Relaxed structures from a DFT study of Se on N's site at the perfect basal screw dislocation in GaN (P63mc)

They can include metastable forms and reference structures, such as a clean host or a free molecule. Learned potentials proposed many of the starting structures, and made any amorphous part.

The defect in the dipole's cell (Ga288N287Se), relaxed in r2SCAN:
576
Lattice="16.6421 -15.5336 1.5917 16.5744 15.5336 -1.592 0 0 12.7345" pbc="T T T"
N 23.268 7.448 -0.694
Ga 10.372 8.066 -0.629
N 12.212 7.445 -0.471
Ga 21.431 8.099 -0.522
N 21.436 10.049 -0.497
Ga 12.22 10.665 -0.482
N 21.416 4.907 -0.418
Ga 12.222 5.495 -0.416
N 17.74 7.461 -0.409
Ga 15.899 8.092 -0.398
N 15.903 10.042 -0.397
Ga 17.741 10.683 -0.395
Ga 21.356 2.977 -0.274
N 15.905 4.866 -0.316
Ga 17.738 5.513 -0.329
N 17.739 12.633 -0.318
Ga 15.903 13.266 -0.29
N 12.204 2.263 -0.185
N 17.724 2.276 -0.143
Ga 15.889 2.916 -0.149
N 15.922 -0.318 0.134
N 21.361 -0.327 0.135
Ga 17.746 0.329 0.108
Ga 12.237 0.318 0.179
N 3.863 2.275 0.211
Ga 29.756 2.922 0.194
N 17.766 -2.903 0.322
Ga 15.924 -2.267 0.296
N 25.996 2.255 0.346
N 12.244 -2.916 0.387
Ga 21.447 -2.288 0.402
N 10.428 -0.323 0.376
Ga 10.411 -2.266 0.53
N 10.403 -5.494 0.65
Ga 23.283 -4.919 0.622
N 23.272 -2.968 0.595
Ga 7.611 2.901 0.561
N 7.613 4.853 0.613
Ga 26.046 5.504 0.618
N 27.024 -5.515 0.938
Ga 6.701 -4.843 0.934
Ga 24.2 8.095 0.876
N 6.691 -2.89 0.963
Ga 24.206 2.899 1.011
N 24.215 4.85 0.968
Ga 9.444 5.484 0.968
N 9.434 7.442 0.956
Ga 27.037 -2.262 1.091
N 20.5 7.474 1.087
Ga 13.138 8.082 1.128
N 13.142 10.032 1.117
Ga 20.506 10.683 1.112
N 28.864 -2.919 1.216
Ga 4.856 -2.268 1.176
N 9.393 2.248 1.243
N 13.149 4.857 1.199
Ga 20.493 5.533 1.183
N 14.978 7.453 1.194
Ga 18.66 8.103 1.175
N 18.665 10.05 1.188
Ga 14.981 10.674 1.197
N 27.118 -0.306 1.263
Ga 6.647 0.351 1.317
N 18.664 4.875 1.268
Ga 14.982 5.503 1.263
N 14.982 12.624 1.287
Ga 18.663 13.269 1.282
N 4.84 -0.319 1.394
Ga 28.924 0.325 1.416
N 20.48 2.286 1.374
Ga 13.134 2.91 1.396
Ga 18.643 2.925 1.427
N 32.547 -0.317 1.466
Ga 1.159 0.328 1.487
N 14.967 2.271 1.457
N 15.01 -13.261 1.729
N 18.692 -0.311 1.724
Ga 14.993 0.323 1.707
Ga 20.517 0.351 1.737
Ga 18.683 -12.614 1.755
N 13.172 -0.322 1.785
N 28.828 2.272 1.782
Ga 4.797 2.923 1.842
N 18.695 -10.664 1.913
Ga 15.019 -10.027 1.921
N 15.006 -2.908 1.903
Ga 18.69 -2.263 1.904
Se 24.297 -0.294 1.875
Ga 27.008 2.948 1.917
N 13.183 -10.668 1.984
Ga 20.532 -10.031 2
N 15.008 -8.078 1.992
Ga 18.691 -7.441 2.008
N 18.695 -5.488 1.997
Ga 15.006 -4.857 1.991
N 20.534 -2.897 2.009
Ga 13.167 -2.27 1.952
Ga 9.444 0.319 1.959
N 6.592 2.243 2.026
N 20.527 -8.084 2.095
Ga 13.169 -7.441 2.057
N 13.17 -5.495 2.072
Ga 20.533 -4.86 2.071
N 9.462 -8.082 2.229
N 9.463 -2.903 2.163
N 27.001 4.874 2.167
Ga 6.663 5.483 2.195
Ga 24.236 -7.462 2.302
N 24.242 -5.489 2.273
Ga 9.471 -4.851 2.254
Ga 24.245 -2.621 2.252
N 7.634 -5.487 2.504
Ga 26.119 -4.922 2.535
Ga 7.64 -2.253 2.545
N 23.27 7.45 2.49
N 26.111 -2.97 2.634
N 10.39 4.849 2.599
Ga 23.273 5.5 2.571
Ga 10.373 8.061 2.57
N 12.214 7.443 2.714
Ga 21.433 8.1 2.665
N 21.437 10.05 2.688
Ga 12.222 10.659 2.708
N 3.924 -2.9 2.767
Ga 29.79 -2.274 2.838
N 7.688 -0.311 2.758
N 23.197 2.279 2.789
Ga 10.377 2.905 2.832
N 21.428 4.894 2.769
Ga 12.222 5.493 2.768
N 17.739 7.461 2.774
Ga 15.899 8.092 2.786
N 15.903 10.041 2.787
Ga 17.741 10.683 2.789
Ga 21.394 2.951 2.935
N 15.904 4.866 2.868
Ga 17.738 5.512 2.855
N 17.739 12.632 2.866
Ga 15.903 13.265 2.896
N 29.808 -0.321 3.018
Ga 3.907 0.339 3.034
Ga 26.345 0.437 2.954
N 12.204 2.263 2.998
N 17.722 2.276 3.038
Ga 15.888 2.917 3.033
N 2.083 -0.316 3.054
Ga 31.633 0.325 3.08
N 17.762 -13.26 3.326
Ga 15.933 -12.616 3.335
N 15.923 -0.318 3.314
Ga 17.747 0.33 3.286
N 21.425 -0.31 3.415
Ga 12.236 0.318 3.361
N 3.862 2.274 3.394
Ga 29.758 2.921 3.386
N 15.938 -10.667 3.5
Ga 17.775 -10.026 3.511
N 17.766 -2.903 3.501
Ga 15.925 -2.267 3.478
N 26.067 2.298 3.55
N 21.463 -10.659 3.594
Ga 12.262 -10.02 3.6
N 17.769 -8.076 3.593
Ga 15.93 -7.441 3.583
N 15.931 -5.491 3.584
Ga 17.768 -4.855 3.579
N 12.244 -2.916 3.569
Ga 21.458 -2.27 3.607
N 10.428 -0.323 3.559
N 12.242 -8.075 3.657
Ga 21.455 -7.462 3.701
N 21.453 -5.51 3.68
Ga 12.243 -4.861 3.669
Ga 10.411 -2.266 3.713
Ga 23.157 0.471 3.749
Ga 7.61 2.9 3.745
Ga 10.401 -7.441 3.805
N 10.404 -5.493 3.832
N 7.613 4.851 3.797
Ga 26.069 5.512 3.809
N 23.301 -8.092 3.874
Ga 23.289 -4.918 3.875
N 23.277 -2.958 3.856
N 27.026 -5.522 4.149
Ga 6.701 -4.843 4.119
N 6.691 -2.89 4.147
N 9.434 7.431 4.145
Ga 24.204 8.094 4.06
Ga 24.26 2.954 4.2
N 24.238 4.883 4.156
Ga 9.445 5.479 4.154
Ga 27.035 -2.291 4.278
N 20.501 7.468 4.271
Ga 13.138 8.082 4.314
N 13.144 10.032 4.305
Ga 20.506 10.684 4.296
N 28.865 -2.924 4.403
Ga 4.856 -2.269 4.359
N 9.393 2.248 4.427
N 13.148 4.858 4.384
Ga 14.981 5.503 4.447
Ga 20.497 5.523 4.365
N 14.978 7.453 4.378
Ga 18.661 8.099 4.359
N 18.665 10.048 4.371
Ga 14.982 10.673 4.382
N 27.103 -0.34 4.507
Ga 6.646 0.35 4.5
N 18.662 4.877 4.452
N 14.982 12.622 4.472
Ga 18.663 13.269 4.466
N 4.84 -0.319 4.577
Ga 28.916 0.32 4.65
N 14.966 2.271 4.639
N 20.456 2.277 4.561
Ga 13.132 2.911 4.58
Ga 18.634 2.929 4.611
N 32.549 -0.318 4.656
Ga 1.16 0.329 4.673
N 15.012 -13.261 4.914
Ga 18.683 -12.613 4.939
N 18.655 -0.321 4.913
Ga 14.992 0.322 4.888
Ga 20.458 0.341 4.943
N 13.171 -0.322 4.967
N 28.84 2.265 4.977
Ga 4.796 2.922 5.026
N 18.696 -10.663 5.097
Ga 15.019 -10.027 5.106
N 15.005 -2.908 5.085
Ga 13.167 -2.27 5.135
Ga 18.68 -2.272 5.089
Ga 9.443 0.319 5.142
N 13.182 -10.668 5.17
Ga 20.533 -10.028 5.185
N 15.008 -8.078 5.175
Ga 13.17 -7.44 5.243
Ga 18.691 -7.442 5.192
N 18.691 -5.491 5.181
Ga 15.006 -4.857 5.174
N 20.521 -2.906 5.191
N 24.298 -0.324 5.248
N 6.591 2.242 5.21
Ga 27.025 2.933 5.153
N 20.529 -8.08 5.282
N 13.17 -5.494 5.255
Ga 20.528 -4.861 5.256
N 9.463 -2.904 5.346
N 9.47 -8.077 5.413
Ga 9.472 -4.852 5.438
Ga 24.25 -2.276 5.431
N 27.007 4.867 5.365
Ga 6.662 5.48 5.38
Ga 24.24 -7.471 5.495
N 24.248 -5.517 5.47
N 7.635 -5.488 5.688
Ga 26.084 -4.873 5.719
Ga 7.641 -2.253 5.728
N 23.269 7.454 5.674
Ga 10.368 8.076 5.749
N 26.071 -2.916 5.816
N 10.389 4.848 5.785
Ga 23.271 5.506 5.757
Ga 21.431 8.1 5.847
N 7.688 -0.311 5.941
N 23.193 2.216 5.898
N 12.209 7.448 5.897
N 21.437 10.05 5.871
Ga 12.214 10.663 5.891
N 3.924 -2.9 5.951
Ga 29.79 -2.279 6.027
Ga 10.376 2.904 6.017
N 21.433 4.878 5.95
Ga 12.219 5.497 5.952
Ga 17.736 5.513 6.038
N 17.738 7.461 5.957
Ga 15.899 8.092 5.97
N 15.903 10.041 5.972
Ga 17.742 10.681 5.973
Ga 26.064 0.327 6.069
Ga 21.399 2.928 6.105
N 15.903 4.867 6.051
N 17.739 12.631 6.05
Ga 15.903 13.264 6.081
N 2.083 -0.316 6.239
N 29.814 -0.331 6.217
Ga 3.907 0.339 6.218
N 12.203 2.262 6.181
N 17.714 2.275 6.222
Ga 15.883 2.918 6.217
Ga 31.634 0.323 6.271
N 17.763 -13.259 6.51
Ga 15.935 -12.616 6.522
N 15.911 -0.319 6.5
Ga 12.235 0.318 6.543
Ga 17.73 0.33 6.475
N 21.437 -0.325 6.565
N 3.863 2.273 6.578
Ga 29.763 2.918 6.578
N 15.939 -10.668 6.685
Ga 17.775 -10.026 6.695
N 17.759 -2.907 6.686
Ga 15.92 -2.269 6.663
N 10.427 -0.323 6.742
Ga 23.25 0.331 6.694
N 26.009 2.253 6.715
N 21.462 -10.661 6.778
Ga 12.266 -10.022 6.789
N 12.243 -8.076 6.842
N 17.769 -8.077 6.777
Ga 15.929 -7.442 6.767
N 15.928 -5.493 6.768
Ga 17.765 -4.857 6.764
N 12.243 -2.916 6.752
Ga 21.452 -2.28 6.785
Ga 21.462 -7.451 6.885
N 21.465 -5.496 6.861
Ga 12.243 -4.861 6.853
Ga 10.411 -2.266 6.897
Ga 7.611 2.899 6.929
Ga 10.402 -7.441 6.994
N 10.404 -5.493 7.018
Ga 23.304 -4.862 7.03
N 23.29 -2.906 7.002
N 7.615 4.849 6.98
Ga 26.054 5.501 6.993
N 23.299 -8.099 7.061
Ga 24.203 8.096 7.244
N 27.015 -5.504 7.321
Ga 6.702 -4.843 7.302
N 6.692 -2.89 7.33
N 24.22 4.853 7.33
Ga 9.444 5.485 7.336
N 9.431 7.44 7.326
Ga 24.217 2.908 7.359
Ga 4.857 -2.268 7.543
Ga 27.026 -2.272 7.455
Ga 20.498 5.518 7.542
N 20.501 7.464 7.451
Ga 13.136 8.085 7.496
Ga 18.662 8.099 7.542
N 13.14 10.034 7.487
Ga 20.507 10.684 7.479
N 28.856 -2.922 7.586
N 27.048 -0.327 7.632
N 9.393 2.247 7.611
N 13.146 4.86 7.566
N 18.662 4.875 7.634
Ga 14.979 5.504 7.63
N 14.976 7.454 7.561
N 18.667 10.047 7.555
Ga 14.978 10.674 7.565
Ga 18.664 13.269 7.649
Ga 6.648 0.35 7.684
N 20.458 2.275 7.735
N 14.977 12.624 7.655
N 4.842 -0.319 7.761
N 32.55 -0.32 7.842
Ga 28.862 0.319 7.809
N 14.961 2.271 7.822
Ga 13.129 2.913 7.763
Ga 18.634 2.926 7.789
Ga 1.16 0.328 7.857
N 15.016 -13.263 8.102
Ga 18.684 -12.613 8.124
N 18.665 -0.319 8.086
Ga 14.982 0.323 8.071
Ga 20.481 0.34 8.092
N 13.164 -0.323 8.151
N 28.817 2.265 8.152
Ga 4.797 2.923 8.208
N 18.697 -10.663 8.281
Ga 15.021 -10.028 8.291
N 15.001 -2.911 8.269
Ga 13.164 -2.271 8.319
Ga 18.679 -2.271 8.269
N 24.307 -0.328 8.35
Ga 9.444 0.319 8.326
Ga 26.991 2.911 8.315
N 13.186 -10.671 8.357
Ga 20.534 -10.026 8.367
N 15.008 -8.08 8.36
Ga 13.169 -7.443 8.428
Ga 18.691 -7.443 8.375
N 13.168 -5.496 8.44
N 18.692 -5.493 8.363
Ga 15.004 -4.859 8.358
Ga 20.531 -4.863 8.436
N 20.518 -2.909 8.373
N 6.592 2.242 8.394
N 20.531 -8.077 8.462
N 9.463 -2.903 8.53
N 26.996 4.853 8.543
N 9.464 -8.084 8.598
N 24.243 -5.5 8.639
Ga 9.472 -4.85 8.622
Ga 24.246 -2.273 8.6
Ga 6.663 5.48 8.56
Ga 24.236 -7.457 8.671
N 7.635 -5.487 8.872
Ga 26.081 -4.863 8.899
Ga 7.641 -2.253 8.912
Ga 23.268 5.502 8.931
N 23.268 7.451 8.854
Ga 10.367 8.081 8.93
N 26.069 -2.909 9
N 10.39 4.848 8.965
Ga 21.431 8.1 9.027
N 3.925 -2.899 9.134
N 7.688 -0.311 9.125
N 23.19 2.245 9.074
N 21.427 4.881 9.133
Ga 12.219 5.498 9.135
N 12.208 7.45 9.081
N 17.738 7.461 9.14
N 21.437 10.049 9.054
Ga 12.213 10.666 9.073
Ga 29.783 -2.274 9.205
Ga 26.056 0.317 9.226
Ga 10.377 2.904 9.2
N 15.902 4.867 9.234
Ga 17.735 5.514 9.219
Ga 15.899 8.093 9.152
N 15.904 10.042 9.153
Ga 17.742 10.682 9.155
N 17.74 12.631 9.232
Ga 21.39 2.935 9.28
Ga 15.903 13.265 9.26
N 2.087 -0.316 9.421
N 29.793 -0.324 9.379
Ga 3.909 0.339 9.401
Ga 31.619 0.322 9.446
N 12.204 2.262 9.366
N 17.711 2.275 9.401
Ga 15.881 2.919 9.398
Ga 17.722 0.329 9.643
N 17.764 -13.259 9.695
Ga 15.935 -12.617 9.708
N 15.905 -0.32 9.678
N 21.424 -0.321 9.728
Ga 12.236 0.318 9.73
Ga 23.231 0.354 9.732
Ga 15.918 -2.269 9.845
N 3.864 2.274 9.762
Ga 29.749 2.915 9.753
N 15.94 -10.668 9.87
Ga 17.775 -10.027 9.879
Ga 17.764 -4.859 9.944
N 12.244 -2.916 9.938
N 17.757 -2.909 9.866
N 10.428 -0.323 9.927
N 26 2.248 9.898
N 21.462 -10.661 9.959
Ga 12.255 -10.03 9.97
N 12.239 -8.081 10.026
N 17.768 -8.077 9.96
Ga 15.929 -7.443 9.951
N 15.927 -5.494 9.951
N 21.465 -5.498 10.044
Ga 12.242 -4.862 10.037
Ga 21.449 -2.279 9.96
Ga 21.462 -7.452 10.067
Ga 10.411 -2.266 10.082
Ga 7.61 2.9 10.112
N 23.299 -8.099 10.238
Ga 10.4 -7.443 10.175
N 10.403 -5.494 10.201
Ga 23.302 -4.86 10.203
N 23.286 -2.903 10.176
N 7.613 4.851 10.164
Ga 26.054 5.504 10.171
Ga 24.201 8.092 10.427
N 27.014 -5.497 10.504
Ga 6.701 -4.843 10.486
N 6.692 -2.89 10.514
Ga 24.22 2.933 10.52
N 24.22 4.87 10.51
Ga 9.445 5.48 10.517
N 9.433 7.433 10.505
Ga 27.024 -2.271 10.636
N 20.499 7.471 10.633
Ga 4.857 -2.268 10.727
N 13.148 4.859 10.749
Ga 20.491 5.529 10.721
N 14.978 7.454 10.744
Ga 13.138 8.085 10.679
Ga 18.659 8.101 10.725
N 13.144 10.034 10.667
N 18.665 10.049 10.738
Ga 14.982 10.674 10.747
Ga 20.506 10.683 10.663
N 28.854 -2.919 10.77
N 27.047 -0.324 10.807
N 9.393 2.248 10.795
N 18.658 4.878 10.816
Ga 14.981 5.504 10.814
N 14.982 12.623 10.837
Ga 18.663 13.269 10.832
N 4.842 -0.319 10.945
Ga 6.648 0.351 10.868
N 20.449 2.281 10.914
Ga 13.133 2.911 10.948
N 32.552 -0.319 11.013
Ga 1.161 0.329 11.036
Ga 28.863 0.32 10.983
N 14.967 2.271 11.009
Ga 18.624 2.931 10.968
Ga 20.428 0.343 11.236
N 15.006 -13.263 11.282
Ga 18.685 -12.613 11.307
N 13.171 -0.322 11.337
N 18.636 -0.324 11.256
Ga 14.992 0.323 11.259
N 28.812 2.265 11.336
Ga 18.675 -2.275 11.449
Ga 4.797 2.924 11.393
N 13.18 -10.672 11.539
N 18.697 -10.663 11.465
Ga 15.016 -10.029 11.473
Ga 20.534 -10.029 11.549
N 15.007 -8.08 11.543
N 18.687 -5.493 11.546
Ga 15.006 -4.858 11.542
N 15.005 -2.909 11.455
N 20.515 -2.912 11.55
Ga 13.166 -2.27 11.503
N 24.293 -0.307 11.453
Ga 9.444 0.32 11.51
Ga 26.986 2.917 11.488
N 20.528 -8.081 11.642
Ga 13.167 -7.444 11.61
Ga 18.69 -7.443 11.558
N 13.169 -5.497 11.623
Ga 20.525 -4.867 11.613
N 6.592 2.243 11.578
N 9.463 -2.904 11.714
N 26.993 4.856 11.724
Ga 6.663 5.483 11.745
N 9.465 -8.082 11.78
Ga 24.24 -7.47 11.846
N 24.249 -5.516 11.807
Ga 9.471 -4.852 11.805
Ga 24.237 -2.26 11.772
N 7.634 -5.489 12.055
Ga 26.079 -4.858 12.081
Ga 7.641 -2.253 12.096
Ga 23.268 5.497 12.12
N 26.062 -2.894 12.19
N 23.172 2.337 12.229
N 10.39 4.849 12.15
N 3.924 -2.9 12.318
N 7.689 -0.311 12.309
Ga 29.79 -2.274 12.384
Ga 26.073 0.339 12.394
Ga 10.377 2.905 12.384
N 29.817 -0.324 12.544
N 2.083 -0.315 12.604
Ga 3.907 0.34 12.585
Ga 31.636 0.325 12.62
Ga 23.047 0.472 12.612
N 17.762 -13.259 12.876
Ga 15.933 -12.616 12.885
N 15.939 -10.667 13.051
N 21.463 -10.659 13.144
Ga 17.775 -10.026 13.062
N 17.769 -8.076 13.144
Ga 15.93 -7.441 13.134
N 15.931 -5.492 13.135
Ga 17.768 -4.855 13.131
Ga 12.253 -10.027 13.152
N 12.239 -8.08 13.209
N 21.445 -5.514 13.226
Ga 12.242 -4.861 13.22
Ga 21.453 -7.464 13.25
N 23.3 -8.092 13.423
Ga 10.399 -7.442 13.358
